Relaxed structures from a DFT study of these cases:
- a 2-atom Ta cluster on bare MgO(100)
- a single Ta adatom on bare MgO(100)
- a 3-atom Ta cluster on bare MgO(100)
- a 4-atom Ta cluster on bare MgO(100)
- a 5-atom Ta cluster on bare MgO(100)
- a 6-atom Ta cluster on bare MgO(100)

They can include metastable forms and reference structures, such as a clean host or a free molecule. Learned potentials proposed many of the starting structures, and made any amorphous part.

A slab (Mg48O48Ta6), relaxed in r2SCAN+rVV10 with the first 32 atoms held:
102
Lattice="11.8655 0 0 0 11.8655 0 0 0 22.7" pbc="T T F"
O 1.465 1.476 2
O 4.431 1.476 2
O 7.398 1.476 2
O 10.364 1.476 2
Mg 2.948 2.96 2.04
Mg 5.915 2.96 2.04
Mg 8.881 2.96 2.04
Mg 11.847 2.96 2.04
O 1.465 4.443 2
O 4.431 4.443 2
O 7.398 4.443 2
O 10.364 4.443 2
Mg 2.948 5.926 2.04
Mg 5.915 5.926 2.04
Mg 8.881 5.926 2.04
Mg 11.847 5.926 2.04
O 1.465 7.409 2
O 4.431 7.409 2
O 7.398 7.409 2
O 10.364 7.409 2
Mg 2.948 8.892 2.04
Mg 5.915 8.892 2.04
Mg 8.881 8.892 2.04
Mg 11.847 8.892 2.04
O 1.465 10.376 2
O 4.431 10.376 2
O 7.398 10.376 2
O 10.364 10.376 2
Mg 2.948 11.859 2.04
Mg 5.915 11.859 2.04
Mg 8.881 11.859 2.04
Mg 11.847 11.859 2.04
O 2.96 0.007 4.133
Mg 1.454 1.481 4.139
Mg 4.42 1.464 4.103
Mg 7.429 1.451 4.124
Mg 10.377 1.474 4.131
O 11.843 2.948 4.133
O 5.908 2.955 4.144
Mg 1.454 4.444 4.13
Mg 4.409 4.468 4.115
Mg 7.406 4.466 4.123
Mg 10.374 4.456 4.111
O 2.947 5.926 4.117
O 5.906 5.908 4.145
O 8.863 5.919 4.125
O 11.854 5.939 4.093
Mg 1.456 7.418 4.101
Mg 4.429 7.419 4.113
Mg 7.4 7.408 4.123
Mg 10.361 7.407 4.114
O 2.942 8.9 4.1
O 5.91 8.893 4.101
O 8.883 8.885 4.098
O 11.852 8.891 4.098
Mg 1.463 10.368 4.109
Mg 4.43 10.369 4.119
Mg 7.398 10.361 4.116
Mg 10.372 10.36 4.106
O 8.895 11.86 4.131
O 11.848 11.861 4.124
O 5.909 0.015 4.151
O 2.971 2.956 4.158
O 8.872 2.954 4.168
Mg 5.91 2.951 6.115
O 10.393 4.506 6.127
O 7.46 1.41 6.23
O 1.466 1.452 6.226
O 1.453 4.474 6.211
Mg 11.841 5.947 6.193
Mg 2.883 6.008 6.2
O 1.448 7.431 6.21
O 7.41 7.424 6.205
O 10.372 7.419 6.219
O 4.409 7.452 6.182
Mg 2.942 8.897 6.195
Mg 5.912 8.889 6.202
Mg 8.886 8.868 6.201
Mg 11.844 8.88 6.194
O 7.392 10.326 6.182
O 10.387 10.327 6.172
O 1.472 10.357 6.219
O 4.408 10.367 6.215
Mg 8.911 11.705 6.239
Mg 0.023 11.796 6.221
Mg 2.913 11.814 6.216
O 10.423 1.437 6.333
Mg 2.843 2.945 6.297
Mg 0 3.025 6.314
Mg 9.002 3.064 6.296
O 4.361 4.501 6.29
O 7.342 4.459 6.316
Mg 8.923 5.973 6.277
Mg 5.905 6.06 6.298
Mg 5.897 11.738 6.292
O 4.435 1.465 6.413
Ta 7.513 1.549 8.295
Ta 7.002 4.05 8.438
Ta 4.463 4.35 8.372
Ta 10.182 1.352 8.489
Ta 4.937 2.004 8.522
Ta 9.347 3.34 9.308

A slab (Mg48O48Ta6, net moment 2 μB), relaxed in r2SCAN+rVV10 with the first 32 atoms held:
102
Lattice="11.8655 0 0 0 11.8655 0 0 0 22.7" pbc="T T F"
O 1.465 1.476 2
O 4.431 1.476 2
O 7.398 1.476 2
O 10.364 1.476 2
Mg 2.948 2.96 2.04
Mg 5.915 2.96 2.04
Mg 8.881 2.96 2.04
Mg 11.847 2.96 2.04
O 1.465 4.443 2
O 4.431 4.443 2
O 7.398 4.443 2
O 10.364 4.443 2
Mg 2.948 5.926 2.04
Mg 5.915 5.926 2.04
Mg 8.881 5.926 2.04
Mg 11.847 5.926 2.04
O 1.465 7.409 2
O 4.431 7.409 2
O 7.398 7.409 2
O 10.364 7.409 2
Mg 2.948 8.892 2.04
Mg 5.915 8.892 2.04
Mg 8.881 8.892 2.04
Mg 11.847 8.892 2.04
O 1.465 10.376 2
O 4.431 10.376 2
O 7.398 10.376 2
O 10.364 10.376 2
Mg 2.948 11.859 2.04
Mg 5.915 11.859 2.04
Mg 8.881 11.859 2.04
Mg 11.847 11.859 2.04
O 2.969 0.007 4.134
O 5.915 0.015 4.146
Mg 7.411 1.434 4.105
Mg 10.396 1.448 4.116
Mg 1.473 1.479 4.144
Mg 4.425 1.466 4.11
O 5.909 2.957 4.126
O 8.888 2.963 4.126
Mg 1.459 4.44 4.144
Mg 4.399 4.472 4.117
Mg 7.383 4.486 4.106
Mg 10.37 4.453 4.108
O 2.932 5.931 4.115
O 5.897 5.927 4.123
O 8.882 5.903 4.148
O 11.825 5.912 4.134
Mg 1.458 7.417 4.11
Mg 4.423 7.428 4.109
Mg 7.395 7.418 4.124
Mg 10.356 7.406 4.128
O 2.942 8.903 4.101
O 5.912 8.903 4.1
O 8.884 8.882 4.101
O 11.852 8.881 4.101
Mg 1.473 10.367 4.109
Mg 4.44 10.379 4.127
Mg 7.399 10.367 4.123
Mg 10.372 10.357 4.109
O 8.899 11.859 4.123
O 11.863 11.853 4.115
O 2.967 2.956 4.155
O 11.828 2.963 4.156
Mg 8.892 2.949 6.103
Mg 5.897 2.974 6.104
O 1.498 1.447 6.22
O 7.48 1.439 6.203
O 1.43 4.471 6.221
O 7.318 4.483 6.206
Mg 2.89 6.004 6.218
Mg 11.857 5.963 6.23
O 1.447 7.43 6.217
O 7.394 7.445 6.194
O 10.37 7.403 6.228
O 4.403 7.465 6.173
Mg 2.949 8.903 6.2
Mg 5.91 8.906 6.205
Mg 8.884 8.879 6.205
Mg 11.847 8.881 6.2
O 7.402 10.341 6.194
O 10.392 10.321 6.175
O 1.483 10.354 6.217
O 4.425 10.38 6.226
Mg 0.043 11.779 6.213
Mg 2.941 11.822 6.23
O 10.45 1.404 6.258
Mg 0.051 2.962 6.329
Mg 2.882 2.957 6.333
O 4.347 4.512 6.252
Mg 8.862 6.007 6.331
Mg 5.877 6.066 6.273
Mg 8.916 11.719 6.266
Mg 5.93 11.779 6.335
O 4.479 1.473 6.417
O 10.317 4.443 6.427
Ta 7.683 1.736 8.329
Ta 7.101 4.183 8.339
Ta 10.274 1.525 8.395
Ta 4.526 4.395 8.4
Ta 9.742 3.811 8.547
Ta 5.053 2.1 8.555

A slab (Mg48O48Ta6, net moment 2 μB), relaxed in r2SCAN+rVV10 with the first 32 atoms held:
102
Lattice="11.8655 0 0 0 11.8655 0 0 0 22.7" pbc="T T F"
O 1.465 1.476 2
O 4.431 1.476 2
O 7.398 1.476 2
O 10.364 1.476 2
Mg 2.948 2.96 2.04
Mg 5.915 2.96 2.04
Mg 8.881 2.96 2.04
Mg 11.847 2.96 2.04
O 1.465 4.443 2
O 4.431 4.443 2
O 7.398 4.443 2
O 10.364 4.443 2
Mg 2.948 5.926 2.04
Mg 5.915 5.926 2.04
Mg 8.881 5.926 2.04
Mg 11.847 5.926 2.04
O 1.465 7.409 2
O 4.431 7.409 2
O 7.398 7.409 2
O 10.364 7.409 2
Mg 2.948 8.892 2.04
Mg 5.915 8.892 2.04
Mg 8.881 8.892 2.04
Mg 11.847 8.892 2.04
O 1.465 10.376 2
O 4.431 10.376 2
O 7.398 10.376 2
O 10.364 10.376 2
Mg 2.948 11.859 2.04
Mg 5.915 11.859 2.04
Mg 8.881 11.859 2.04
Mg 11.847 11.859 2.04
Mg 1.477 1.488 4.125
Mg 4.434 1.479 4.125
Mg 7.387 1.476 4.118
Mg 10.344 1.496 4.123
O 2.937 2.948 4.135
O 5.908 2.967 4.104
O 8.874 2.966 4.102
Mg 1.468 4.446 4.125
Mg 4.433 4.444 4.116
Mg 7.383 4.458 4.1
Mg 10.364 4.455 4.118
O 2.955 5.92 4.105
O 5.915 5.926 4.105
O 8.873 5.932 4.104
O 11.847 5.926 4.108
Mg 1.465 7.397 4.118
Mg 4.446 7.394 4.099
Mg 7.397 7.408 4.117
Mg 10.361 7.406 4.125
O 2.955 8.886 4.101
O 5.921 8.885 4.104
O 8.892 8.904 4.135
Mg 1.484 10.356 4.123
Mg 4.443 10.376 4.117
Mg 7.395 10.373 4.125
Mg 10.352 10.363 4.127
O 5.914 11.859 4.108
O 11.853 2.938 4.154
O 11.842 8.914 4.154
O 2.926 11.864 4.155
O 8.902 11.854 4.154
O 11.848 11.859 4.183
Mg 8.8 3.041 6.147
Mg 3.029 8.812 6.147
O 4.448 1.493 6.212
O 7.365 1.5 6.195
O 10.276 1.564 6.247
Mg 2.991 3.002 6.236
Mg 5.906 2.965 6.204
O 4.439 4.45 6.226
O 1.482 4.46 6.212
O 7.377 4.463 6.208
O 10.341 4.475 6.195
Mg 2.954 5.917 6.204
Mg 5.915 5.926 6.2
Mg 8.875 5.935 6.205
Mg 11.847 5.926 6.213
O 1.489 7.377 6.195
O 4.452 7.389 6.208
O 7.39 7.402 6.225
O 10.348 7.391 6.21
Mg 8.838 8.85 6.241
Mg 5.924 8.887 6.205
O 1.552 10.287 6.247
O 4.464 10.352 6.194
O 7.38 10.359 6.21
Mg 5.915 11.859 6.213
Mg 11.847 11.858 6.187
Mg 3.07 0.001 6.303
Mg 11.855 3.081 6.303
Mg 11.839 8.77 6.303
Mg 8.759 11.85 6.303
O 1.489 1.501 6.426
O 10.341 10.353 6.42
Ta 10.374 1.463 8.357
Ta 1.451 10.385 8.357
Ta 1.023 1.035 8.573
Ta 10.801 10.812 8.572
Ta 11.033 0.801 10.71
Ta 0.789 11.044 10.71

A slab (Mg48O48Ta6), relaxed in PBEsol with the first 32 atoms held:
102
Lattice="11.8655 0 0 0 11.8655 0 0 0 22.7" pbc="T T F"
O 1.465 1.476 2
O 4.431 1.476 2
O 7.398 1.476 2
O 10.364 1.476 2
Mg 2.948 2.96 2.04
Mg 5.915 2.96 2.04
Mg 8.881 2.96 2.04
Mg 11.847 2.96 2.04
O 1.465 4.443 2
O 4.431 4.443 2
O 7.398 4.443 2
O 10.364 4.443 2
Mg 2.948 5.926 2.04
Mg 5.915 5.926 2.04
Mg 8.881 5.926 2.04
Mg 11.847 5.926 2.04
O 1.465 7.409 2
O 4.431 7.409 2
O 7.398 7.409 2
O 10.364 7.409 2
Mg 2.948 8.892 2.04
Mg 5.915 8.892 2.04
Mg 8.881 8.892 2.04
Mg 11.847 8.892 2.04
O 1.465 10.376 2
O 4.431 10.376 2
O 7.398 10.376 2
O 10.364 10.376 2
Mg 2.948 11.859 2.04
Mg 5.915 11.859 2.04
Mg 8.881 11.859 2.04
Mg 11.847 11.859 2.04
O 2.961 0.008 4.15
Mg 4.419 1.463 4.111
Mg 7.429 1.451 4.132
Mg 10.377 1.474 4.141
O 11.843 2.948 4.148
Mg 1.455 4.443 4.148
Mg 4.409 4.468 4.125
Mg 7.406 4.467 4.134
Mg 10.374 4.457 4.126
O 2.948 5.925 4.133
O 8.863 5.918 4.14
O 11.855 5.939 4.106
Mg 1.457 7.418 4.114
Mg 4.429 7.417 4.129
Mg 7.401 7.406 4.14
Mg 10.36 7.406 4.13
O 2.942 8.9 4.113
O 5.91 8.894 4.114
O 8.883 8.886 4.111
O 11.852 8.891 4.111
Mg 1.462 10.37 4.125
Mg 4.43 10.37 4.135
Mg 7.397 10.361 4.131
Mg 10.372 10.36 4.12
O 8.895 11.859 4.144
O 11.848 11.861 4.139
O 5.908 0.015 4.166
Mg 1.454 1.482 4.157
O 2.973 2.955 4.175
O 5.907 2.954 4.153
O 8.872 2.954 4.18
O 5.905 5.908 4.159
Mg 5.906 2.948 6.13
O 7.462 1.412 6.248
O 1.454 4.476 6.243
O 10.397 4.507 6.156
Mg 11.842 5.95 6.217
Mg 2.884 6.008 6.235
O 1.447 7.433 6.239
O 7.411 7.428 6.233
O 4.408 7.454 6.212
Mg 2.941 8.897 6.218
Mg 5.911 8.889 6.226
Mg 8.886 8.867 6.224
Mg 11.844 8.88 6.217
O 7.391 10.325 6.214
O 10.388 10.326 6.204
O 4.407 10.366 6.247
Mg 2.913 11.814 6.249
O 1.464 1.451 6.259
Mg 2.842 2.942 6.338
Mg 0.001 3.025 6.347
Mg 9.001 3.067 6.316
O 4.368 4.495 6.318
O 7.335 4.454 6.337
Mg 8.921 5.973 6.328
Mg 5.907 6.064 6.34
O 10.374 7.421 6.251
O 1.472 10.355 6.251
Mg 5.894 11.739 6.327
Mg 8.909 11.703 6.267
Mg 0.022 11.795 6.255
O 10.42 1.439 6.361
O 4.441 1.465 6.46
Ta 7.522 1.56 8.296
Ta 7.007 4.045 8.439
Ta 4.459 4.352 8.382
Ta 10.176 1.36 8.492
Ta 4.952 2.023 8.55
Ta 9.347 3.361 9.304

A slab (Mg48O48Ta6), relaxed in rev-vdW-DF2 with the first 32 atoms held:
102
Lattice="11.8655 0 0 0 11.8655 0 0 0 22.7" pbc="T T F"
O 1.465 1.476 2
O 4.431 1.476 2
O 7.398 1.476 2
O 10.364 1.476 2
Mg 2.948 2.96 2.04
Mg 5.915 2.96 2.04
Mg 8.881 2.96 2.04
Mg 11.847 2.96 2.04
O 1.465 4.443 2
O 4.431 4.443 2
O 7.398 4.443 2
O 10.364 4.443 2
Mg 2.948 5.926 2.04
Mg 5.915 5.926 2.04
Mg 8.881 5.926 2.04
Mg 11.847 5.926 2.04
O 1.465 7.409 2
O 4.431 7.409 2
O 7.398 7.409 2
O 10.364 7.409 2
Mg 2.948 8.892 2.04
Mg 5.915 8.892 2.04
Mg 8.881 8.892 2.04
Mg 11.847 8.892 2.04
O 1.465 10.376 2
O 4.431 10.376 2
O 7.398 10.376 2
O 10.364 10.376 2
Mg 2.948 11.859 2.04
Mg 5.915 11.859 2.04
Mg 8.881 11.859 2.04
Mg 11.847 11.859 2.04
Mg 4.42 1.464 4.124
Mg 4.411 4.467 4.142
Mg 10.372 4.455 4.146
O 2.948 5.925 4.148
O 11.854 5.938 4.124
Mg 1.457 7.418 4.13
Mg 4.43 7.418 4.145
Mg 10.36 7.406 4.146
O 2.942 8.9 4.129
O 5.911 8.894 4.131
O 8.882 8.886 4.128
O 11.852 8.891 4.127
Mg 1.463 10.37 4.14
Mg 7.398 10.363 4.148
Mg 10.372 10.361 4.136
O 2.96 0.007 4.165
O 5.91 0.017 4.182
Mg 1.455 1.482 4.172
Mg 7.427 1.454 4.153
Mg 10.376 1.475 4.155
O 11.843 2.948 4.161
O 2.973 2.956 4.189
O 5.908 2.955 4.178
O 8.871 2.953 4.199
Mg 1.455 4.443 4.162
Mg 7.406 4.464 4.152
O 5.906 5.906 4.176
O 8.863 5.918 4.156
Mg 7.4 7.406 4.156
Mg 4.431 10.37 4.151
O 8.895 11.862 4.162
O 11.848 11.862 4.154
Mg 5.899 2.949 6.174
O 10.392 4.499 6.189
O 4.408 7.45 6.239
O 7.392 10.332 6.243
O 10.387 10.33 6.23
O 7.46 1.418 6.292
O 1.465 1.454 6.284
O 1.454 4.473 6.27
Mg 11.841 5.948 6.253
Mg 2.885 6.005 6.263
O 1.447 7.431 6.267
O 7.409 7.425 6.262
O 10.372 7.419 6.28
Mg 2.941 8.897 6.255
Mg 5.911 8.89 6.262
Mg 8.886 8.869 6.261
Mg 11.844 8.881 6.254
O 1.472 10.357 6.279
O 4.409 10.367 6.274
Mg 8.912 11.714 6.296
Mg 0.023 11.798 6.284
Mg 2.916 11.817 6.283
O 10.42 1.438 6.398
Mg 2.849 2.943 6.366
Mg 0.002 3.019 6.373
Mg 8.999 3.056 6.36
O 4.368 4.495 6.359
O 7.339 4.454 6.384
Mg 8.92 5.972 6.357
Mg 5.904 6.057 6.37
Mg 5.894 11.746 6.357
O 4.439 1.466 6.485
Ta 7.523 1.557 8.367
Ta 7.008 4.049 8.51
Ta 4.441 4.356 8.46
Ta 10.193 1.344 8.572
Ta 4.935 2.018 8.628
Ta 9.365 3.356 9.395

A slab (Mg48O48Ta6, net moment 2 μB), relaxed in PBEsol with the first 32 atoms held:
102
Lattice="11.8655 0 0 0 11.8655 0 0 0 22.7" pbc="T T F"
O 1.465 1.476 2
O 4.431 1.476 2
O 7.398 1.476 2
O 10.364 1.476 2
Mg 2.948 2.96 2.04
Mg 5.915 2.96 2.04
Mg 8.881 2.96 2.04
Mg 11.847 2.96 2.04
O 1.465 4.443 2
O 4.431 4.443 2
O 7.398 4.443 2
O 10.364 4.443 2
Mg 2.948 5.926 2.04
Mg 5.915 5.926 2.04
Mg 8.881 5.926 2.04
Mg 11.847 5.926 2.04
O 1.465 7.409 2
O 4.431 7.409 2
O 7.398 7.409 2
O 10.364 7.409 2
Mg 2.948 8.892 2.04
Mg 5.915 8.892 2.04
Mg 8.881 8.892 2.04
Mg 11.847 8.892 2.04
O 1.465 10.376 2
O 4.431 10.376 2
O 7.398 10.376 2
O 10.364 10.376 2
Mg 2.948 11.859 2.04
Mg 5.915 11.859 2.04
Mg 8.881 11.859 2.04
Mg 11.847 11.859 2.04
Mg 1.477 1.488 4.137
Mg 4.434 1.479 4.139
Mg 7.387 1.476 4.132
Mg 10.344 1.496 4.134
O 5.909 2.967 4.117
O 8.875 2.965 4.117
Mg 1.467 4.445 4.14
Mg 4.432 4.443 4.13
Mg 7.384 4.457 4.113
Mg 10.365 4.454 4.132
O 2.955 5.92 4.117
O 5.915 5.926 4.117
O 8.874 5.931 4.117
O 11.847 5.926 4.12
Mg 1.464 7.398 4.132
Mg 4.446 7.395 4.113
Mg 7.397 7.409 4.13
Mg 10.361 7.407 4.14
O 2.954 8.887 4.117
O 5.92 8.885 4.117
Mg 1.484 10.356 4.134
Mg 4.442 10.376 4.132
Mg 7.396 10.373 4.139
Mg 10.352 10.363 4.138
O 5.915 11.859 4.12
O 2.925 -0.001 4.172
O 2.935 2.947 4.153
O 11.853 2.936 4.172
O 8.894 8.905 4.153
O 11.842 8.915 4.171
O 8.904 11.853 4.172
O 11.848 11.859 4.199
O 4.45 1.494 6.24
O 7.364 1.501 6.225
Mg 5.906 2.967 6.228
Mg 8.8 3.041 6.176
O 1.483 4.462 6.24
O 7.376 4.465 6.237
O 10.34 4.476 6.225
Mg 2.955 5.917 6.228
Mg 5.915 5.926 6.223
Mg 8.874 5.935 6.228
Mg 11.847 5.926 6.237
O 1.489 7.376 6.225
O 4.453 7.387 6.237
O 10.346 7.39 6.239
Mg 3.03 8.811 6.176
Mg 5.924 8.885 6.228
O 4.465 10.351 6.225
O 7.378 10.358 6.239
Mg 5.915 11.859 6.236
Mg 11.847 11.858 6.209
Mg 3.072 0.002 6.336
O 10.279 1.562 6.273
Mg 2.991 3.003 6.269
Mg 11.856 3.083 6.336
O 4.44 4.451 6.255
O 7.389 7.401 6.255
Mg 8.838 8.849 6.272
Mg 11.838 8.769 6.335
O 1.55 10.29 6.273
Mg 8.757 11.849 6.335
O 1.486 1.498 6.473
O 10.344 10.355 6.468
Ta 10.376 1.463 8.365
Ta 1.451 10.387 8.365
Ta 1.023 1.034 8.594
Ta 10.804 10.815 8.593
Ta 11.032 0.804 10.713
Ta 0.792 11.043 10.713

A slab (Mg48O48Ta6, net moment 2 μB), relaxed in rev-vdW-DF2 with the first 32 atoms held:
102
Lattice="11.8655 0 0 0 11.8655 0 0 0 22.7" pbc="T T F"
O 1.465 1.476 2
O 4.431 1.476 2
O 7.398 1.476 2
O 10.364 1.476 2
Mg 2.948 2.96 2.04
Mg 5.915 2.96 2.04
Mg 8.881 2.96 2.04
Mg 11.847 2.96 2.04
O 1.465 4.443 2
O 4.431 4.443 2
O 7.398 4.443 2
O 10.364 4.443 2
Mg 2.948 5.926 2.04
Mg 5.915 5.926 2.04
Mg 8.881 5.926 2.04
Mg 11.847 5.926 2.04
O 1.465 7.409 2
O 4.431 7.409 2
O 7.398 7.409 2
O 10.364 7.409 2
Mg 2.948 8.892 2.04
Mg 5.915 8.892 2.04
Mg 8.881 8.892 2.04
Mg 11.847 8.892 2.04
O 1.465 10.376 2
O 4.431 10.376 2
O 7.398 10.376 2
O 10.364 10.376 2
Mg 2.948 11.859 2.04
Mg 5.915 11.859 2.04
Mg 8.881 11.859 2.04
Mg 11.847 11.859 2.04
Mg 1.476 1.487 4.149
Mg 7.387 1.475 4.147
O 5.909 2.966 4.135
O 8.877 2.964 4.134
Mg 4.432 4.444 4.145
Mg 7.384 4.457 4.128
Mg 10.365 4.454 4.148
O 2.954 5.921 4.135
O 5.915 5.926 4.134
O 8.875 5.931 4.135
O 11.847 5.926 4.138
Mg 1.464 7.399 4.147
Mg 4.445 7.395 4.128
Mg 7.397 7.409 4.146
O 2.953 8.888 4.134
O 5.92 8.886 4.135
Mg 4.442 10.377 4.147
O 5.915 11.859 4.138
O 2.925 -0.001 4.188
Mg 4.434 1.479 4.155
Mg 10.346 1.494 4.152
O 2.935 2.947 4.17
O 11.853 2.936 4.187
Mg 1.467 4.445 4.156
Mg 10.361 7.407 4.156
O 8.894 8.905 4.169
O 11.842 8.915 4.187
Mg 1.483 10.358 4.152
Mg 7.396 10.373 4.156
Mg 10.353 10.364 4.151
O 8.904 11.853 4.188
O 11.847 11.859 4.225
Mg 8.803 3.038 6.206
Mg 3.026 8.814 6.206
O 4.448 1.493 6.27
O 7.369 1.498 6.254
O 10.286 1.555 6.313
Mg 2.991 3.002 6.302
Mg 5.907 2.966 6.266
O 1.481 4.459 6.271
O 4.439 4.451 6.284
O 7.378 4.463 6.266
O 10.342 4.471 6.255
Mg 2.955 5.918 6.266
Mg 5.915 5.926 6.261
Mg 8.874 5.934 6.266
Mg 11.847 5.926 6.273
O 1.487 7.381 6.255
O 4.451 7.389 6.266
O 7.39 7.401 6.284
O 10.348 7.393 6.27
Mg 8.838 8.85 6.304
Mg 5.923 8.886 6.266
O 1.543 10.297 6.313
O 4.46 10.354 6.254
O 7.381 10.359 6.27
Mg 5.915 11.859 6.272
Mg 11.847 11.858 6.253
Mg 3.066 0.002 6.367
Mg 11.856 3.078 6.367
Mg 11.838 8.774 6.367
Mg 8.763 11.849 6.367
O 1.485 1.496 6.511
O 10.345 10.356 6.507
Ta 10.37 1.47 8.437
Ta 1.458 10.381 8.437
Ta 1.031 1.042 8.67
Ta 10.797 10.808 8.67
Ta 11.027 0.81 10.805
Ta 0.799 11.038 10.805
